Relaxed structures: NaZnHCl2

In NaZnHCl2, every Cl atom was replaced by F, Br or I. Each began in the structure of NaZnHCl2, and the atoms and the lattice relaxed within its symmetry.

NaZnHBr2 (Pmmm), held on the lattice of NaZnHCl2, relaxed in PBEsol (Quantum ESPRESSO):
{"group": "Pmmm", "cell": {"a": 3.407, "b": 3.528, "c": 6.974}, "sites": [["Br", "2s", 0.5, 0, 0.268], ["H", "1e", 0, 0.5, 0], ["Na", "1g", 0, 0.5, 0.5], ["Zn", "1f", 0.5, 0.5, 0]]}
